Relaxed surfaces of LiTi2P3O12 (R-3c)

Miller indices refer to the conventional cell with roughly a = 8.5 Å, c = 20.8 Å. A slab's termination, or an adsorbate's site, needn't be the most stable one. Unless it was free, the lattice is the bulk crystal's, which may come from another functional.

A (01-12) slab (4 Li, 48 O, 12 P and 8 Ti atoms), relaxed in r2SCAN with the first 26 atoms held:
72
Lattice="8.5057 0 0 0 8.5458 0 0 0 26.757" pbc="T T F"
O 0.723 0.903 11.425
O 4.976 3.37 11.425
Ti 2.466 0 11.68
Ti 6.719 4.273 11.68
P 1.309 5.516 12.118
P 5.562 7.303 12.118
O 8.35 5.079 12.216
O 4.098 7.74 12.216
O 5.583 5.779 12.277
O 1.33 7.039 12.277
O 2.177 4.877 13.206
O 6.43 7.942 13.206
Li 0.081 0 13.378
Li 4.333 4.273 13.378
O 2.237 0.604 13.551
O 6.49 3.669 13.551
O 4.569 0.806 14.541
O 7.337 1.506 14.48
O 3.084 2.766 14.48
O 0.316 3.467 14.541
P 3.105 1.243 14.639
P 7.358 3.03 14.639
Ti 6.201 0 15.077
Ti 1.948 4.273 15.077
O 3.691 5.176 15.332
O 7.944 7.643 15.332
O 6.617 4.764 7.455
O 2.176 8.013 7.543
Li 0.415 8.142 8.078
O 7.281 7.039 8.447
O 4.578 7.775 8.418
O 0.4 5.161 8.523
P 7.347 5.435 8.525
O 3.032 5.815 8.467
P 3.069 7.367 8.538
Ti 1.986 4.396 9.142
Ti 6.151 8.45 9.151
O 7.892 0.89 9.284
O 3.579 3.311 9.321
O 1.032 2.719 9.62
O 5.31 1.55 9.653
O 6.875 5.059 9.975
O 2.613 7.775 9.974
P 0.058 1.808 10.356
P 4.304 2.47 10.371
O 1.966 5.095 10.803
O 6.184 7.709 10.778
O 7.524 2.631 11.121
O 3.309 1.604 11.156
O 1.104 5.877 15.601
O 5.395 6.904 15.636
O 2.448 0.822 15.954
O 6.736 3.437 15.979
P 4.356 6.081 16.401
P 0.11 6.743 16.386
O 6.045 0.786 16.782
O 1.801 3.502 16.783
O 7.609 5.823 17.104
O 3.382 6.992 17.137
O 0.835 7.584 17.436
O 5.028 5.163 17.473
Ti 2.428 0.123 17.615
Ti 6.768 4.178 17.606
O 4.014 0.888 18.234
P 5.573 1.162 18.232
P 1.345 3.094 18.219
O 1.382 1.542 18.29
O 5.639 2.766 18.31
O 8.342 3.502 18.339
Li 3.999 3.869 18.679
O 2.238 3.74 19.214
O 6.303 0.491 19.302

A (01-12) slab (4 Li, 48 O, 12 P and 8 Ti atoms), relaxed in r2SCAN with the first 28 atoms held:
72
Lattice="8.5057 0 0 0 8.5458 0 0 0 26.5848" pbc="T T F"
O 7.512 5.874 11.095
O 3.259 6.945 11.095
O 4.936 5.176 11.425
O 0.683 7.643 11.425
Ti 2.426 0 11.68
Ti 6.679 4.273 11.68
P 5.522 1.243 12.118
P 1.269 3.03 12.118
O 4.057 0.806 12.216
O 8.31 3.467 12.216
O 1.289 1.506 12.277
O 5.542 2.766 12.277
O 6.39 0.604 13.206
O 2.137 3.669 13.206
Li 0.04 0 13.378
Li 4.293 4.273 13.378
O 6.449 4.877 13.551
O 2.196 7.942 13.551
O 0.276 5.079 14.541
O 3.044 5.779 14.48
O 7.297 7.039 14.48
O 4.529 7.74 14.541
P 7.317 5.516 14.639
P 3.064 7.303 14.639
Ti 6.16 0 15.077
Ti 1.908 4.273 15.077
O 7.903 0.903 15.332
O 3.651 3.37 15.332
O 2.166 0.614 7.477
O 6.419 3.659 7.477
Li 0.453 0.387 8.168
Li 4.706 3.886 8.168
O 4.568 0.805 8.373
O 7.327 1.478 8.407
O 3.074 2.795 8.407
O 0.315 3.468 8.373
P 3.056 1.218 8.507
P 7.308 3.055 8.507
Ti 6.12 0.076 9.154
Ti 1.867 4.197 9.154
O 3.614 5.185 9.275
O 7.867 7.633 9.275
O 1.033 5.854 9.614
O 5.286 6.965 9.614
O 2.565 0.816 9.916
O 6.817 3.457 9.916
P 4.276 6.075 10.372
P 0.024 6.744 10.372
O 6.124 0.844 10.747
O 1.872 3.429 10.747
O 5.336 1.64 15.506
O 1.083 2.633 15.506
O 6.644 5.097 15.928
O 2.392 7.722 15.928
P 0.088 1.825 16.37
P 4.34 2.448 16.37
O 1.75 4.983 16.758
O 6.003 7.836 16.758
O 3.377 1.513 17.076
O 7.63 2.76 17.076
O 0.829 0.963 17.398
O 5.082 3.31 17.398
Ti 6.648 4.4 17.627
Ti 2.395 8.418 17.627
O 8.26 5.104 18.235
P 1.293 5.392 18.222
P 5.546 7.427 18.222
O 4.008 7.715 18.235
O 5.677 5.864 18.254
O 1.424 6.955 18.254
O 2.053 4.692 19.262
O 6.305 8.127 19.262

A (10-14) slab (6 Li, 72 O, 18 P and 12 Ti atoms), relaxed in r2SCAN:
108
Lattice="8.5458 0 0 0 12.0573 0 0 0 27.401" pbc="T T F"
O 4.891 3.362 7.414
O 4.61 5.915 7.406
O 3.655 9.39 7.414
O 3.936 11.944 7.406
Ti 4.119 1.703 7.925
Ti 4.427 7.731 7.925
O 6.844 4.909 7.999
O 1.702 10.938 7.999
P 5.383 4.707 8.098
P 3.163 10.736 8.098
O 2.491 2.247 8.352
O 6.055 8.276 8.352
O 1.002 4.223 8.886
O 7.544 10.252 8.886
Li 8.155 5.364 9.272
Li 0.391 11.392 9.272
O 4.944 1.345 9.444
O 3.602 7.374 9.444
P 1.688 3.064 9.482
P 6.857 9.093 9.482
O 4.932 4.634 9.585
O 3.614 10.663 9.585
O 0.81 1.97 10.089
O 7.736 7.998 10.089
O 2.763 3.477 10.505
O 5.783 9.505 10.505
O 6.984 1.041 10.768
O 1.561 7.069 10.768
P 5.5 1.24 10.908
P 3.046 7.269 10.908
Ti 4.268 4.225 11.329
Ti 4.278 10.253 11.329
O 4.835 0.075 11.613
O 5.104 2.526 11.6
O 7.931 5.78 11.579
O 3.71 6.104 11.613
O 3.442 8.554 11.6
O 0.615 11.809 11.579
Ti 0.002 1.603 11.816
Ti 8.543 7.631 11.816
O 7.753 3.349 11.898
O 0.792 9.378 11.898
O 5.785 4.876 12.42
O 2.761 10.905 12.42
P 7.308 4.693 12.472
P 1.238 10.721 12.472
O 1.582 2.203 12.678
O 6.964 8.232 12.678
O 3.335 4.008 13.054
O 5.21 10.036 13.054
O 7.734 1.05 13.467
O 0.812 7.079 13.467
P 2.457 2.929 13.7
Li 4.273 5.943 13.7
P 6.089 8.958 13.7
Li 4.273 11.972 13.7
O 7.734 4.808 13.934
O 0.812 10.836 13.934
O 3.335 1.851 14.347
O 5.21 7.879 14.347
O 1.582 3.655 14.723
O 6.964 9.683 14.723
P 7.308 1.166 14.929
P 1.238 7.194 14.929
O 5.785 0.982 14.981
O 2.761 7.011 14.981
O 7.753 2.509 15.503
O 0.792 8.537 15.503
Ti 0.002 4.256 15.585
Ti 8.543 10.284 15.585
O 7.931 0.078 15.822
O 5.104 3.332 15.801
O 4.835 5.783 15.788
O 0.615 6.107 15.822
O 3.442 9.361 15.801
O 3.71 11.811 15.788
Ti 4.268 1.633 16.072
Ti 4.278 7.662 16.072
P 5.5 4.618 16.493
P 3.046 10.646 16.493
O 6.984 4.817 16.633
O 1.561 10.846 16.633
O 2.763 2.382 16.896
O 5.783 8.41 16.896
O 0.81 3.889 17.312
O 7.736 9.917 17.312
O 4.932 1.224 17.816
O 3.614 7.253 17.816
P 1.688 2.794 17.919
P 6.857 8.823 17.919
O 4.944 4.513 17.957
O 3.602 10.541 17.957
Li 8.155 0.495 18.129
Li 0.391 6.523 18.129
O 1.002 1.635 18.515
O 7.544 7.664 18.515
O 2.491 3.611 19.049
O 6.055 9.639 19.049
P 5.383 1.151 19.303
P 3.163 7.18 19.303
O 6.844 0.949 19.402
O 1.702 6.978 19.402
Ti 4.119 4.156 19.476
Ti 4.427 10.184 19.476
O 4.891 2.497 19.987
O 3.936 5.972 19.995
O 3.655 8.525 19.987
O 4.61 12 19.995

A (11-26) slab (8 Li, 96 O, 24 P and 16 Ti atoms), relaxed in r2SCAN with the first 58 atoms held:
144
Lattice="12.0573 0 0 6.0002 13.5058 0 0 0 27.1351" pbc="T T F"
O 11.928 5.538 11.332
P 7.338 2.947 11.439
P 15.1 12.524 11.439
O 3.462 6.953 11.51
O 4.964 9.002 11.595
O 5.899 6.684 11.712
O 4.921 0.684 11.752
O 3.795 3.218 11.759
O 16.165 11.478 11.783
O 7.179 4.399 11.901
O 1.221 0.54 12.185
O 10.95 2.214 12.259
O 10.993 11.862 12.544
O 7.25 2.071 12.692
O 14.063 4.783 12.661
O 12.272 9.576 12.732
O 14.377 13.043 12.685
O 13.207 7.258 12.849
O 14.709 9.308 12.934
P 3.071 3.737 13.005
P 10.833 13.314 13.005
O 6.244 10.722 13.112
O 8.034 6.496 13.23
Ti 10.403 10.073 13.152
Ti 16.431 10.073 13.152
P 13.366 8.698 13.347
O 9.823 8.29 13.442
O 8.681 10.816 13.435
Li 6.085 5.433 13.568
Li 12.114 5.433 13.568
O 3.49 0.05 13.701
O 2.348 2.576 13.693
P 10.862 2.168 13.788
O 4.136 4.37 13.906
O 5.927 0.144 14.023
Ti 1.768 0.793 13.984
Ti 7.797 0.793 13.984
P 9.1 7.129 14.13
P 7.338 11.058 14.13
O 9.519 1.558 14.201
O 11.021 3.607 14.286
O 11.956 1.29 14.403
O 4.921 8.795 14.443
O 15.852 11.329 14.45
O 10.165 6.083 14.474
O 7.179 12.51 14.592
O 13.278 8.652 14.876
O 10.95 10.325 14.95
O 4.992 6.467 15.234
O 6.272 4.181 15.423
O 8.376 7.648 15.376
O 7.25 10.182 15.383
O 14.063 12.894 15.352
O 7.207 1.864 15.54
O 8.709 3.913 15.625
P 4.833 7.919 15.696
P 15.128 11.848 15.696
O 12.301 5.327 15.803
O 6.178 6.964 7.349
O 7.126 4.622 7.434
O 8.698 6.673 7.351
O 12.142 7.671 7.593
O 2.001 3.891 7.673
O 14.713 7.801 7.685
P 7.353 6.028 7.863
Ti 4.395 7.081 7.973
Ti 10.336 7.337 8.064
O 4.014 5.378 8.166
P 13.38 8.135 8.472
Li 6.064 3.569 8.614
P 2.991 4.227 8.687
O 13.263 9.564 8.827
O 4.07 3.137 9.024
O 9.791 8.725 9.016
O 10.693 6.064 9.226
O 7.368 6.074 9.421
O 4.85 7.637 9.597
O 13.395 7.238 9.749
O 10.933 3.712 9.87
O 2.445 4.816 10.017
O 7.768 9.911 9.977
O 12.24 1.413 10.071
O 7.154 12.594 10.138
O 2.666 1.137 10.246
P 8.977 9.159 10.347
Li 12.931 10.659 10.293
O 6.192 2.633 10.423
P 10.768 5.093 10.452
O 14.093 12.012 10.47
P 1.285 0.466 10.642
Ti 10.497 1.917 10.558
Ti 4.274 1.97 10.574
O 8.647 2.668 10.7
O 9.879 0.22 10.78
Li 6.538 11.009 10.899
O 8.595 7.799 10.99
O 9.485 5.272 11.234
Ti 13.825 6.13 11.214
P 4.8 7.576 11.163
O 10.036 9.809 11.214
Ti 7.802 6.182 11.284
O 2.17 1.037 15.877
Ti 4.384 4.7 15.914
Ti 10.406 4.693 15.896
P 7.368 3.292 15.974
O 2.684 5.631 15.953
O 3.567 3.08 16.189
Li 11.643 13.339 16.246
O 15.556 8.196 16.422
O 14.317 10.649 16.351
Ti 13.796 8.948 16.538
P 10.863 10.372 16.499
Ti 7.817 8.861 16.584
P 13.447 5.743 16.717
O 5.974 8.28 16.663
O 16.125 12.327 16.687
Li 11.313 0.164 16.825
P 3.197 1.69 16.778
O 9.49 9.744 16.896
O 11.101 11.733 17.017
O 4.409 0.944 17.15
O 9.739 6.021 17.084
O 11.953 9.363 17.09
O 13.228 7.136 17.324
O 10.813 3.6 17.38
O 7.322 3.283 17.539
O 4.77 4.837 17.762
O 13.509 4.775 17.935
O 2.3 2.043 18.07
O 8.184 7.739 18.082
O 10.928 1.261 18.267
Li 11.672 7.877 18.301
P 9.209 6.647 18.397
P 10.81 2.682 18.649
Ti 1.803 3.425 19.049
O 8.324 5.518 19.083
Ti 7.776 3.833 19.169
P 4.736 4.812 19.339
O 10.334 7.079 19.262
O 9.475 3.004 19.434
O 12.04 3.133 19.54
O 3.456 3.93 19.73
O 6.015 3.946 19.778
O 4.703 6.132 19.96
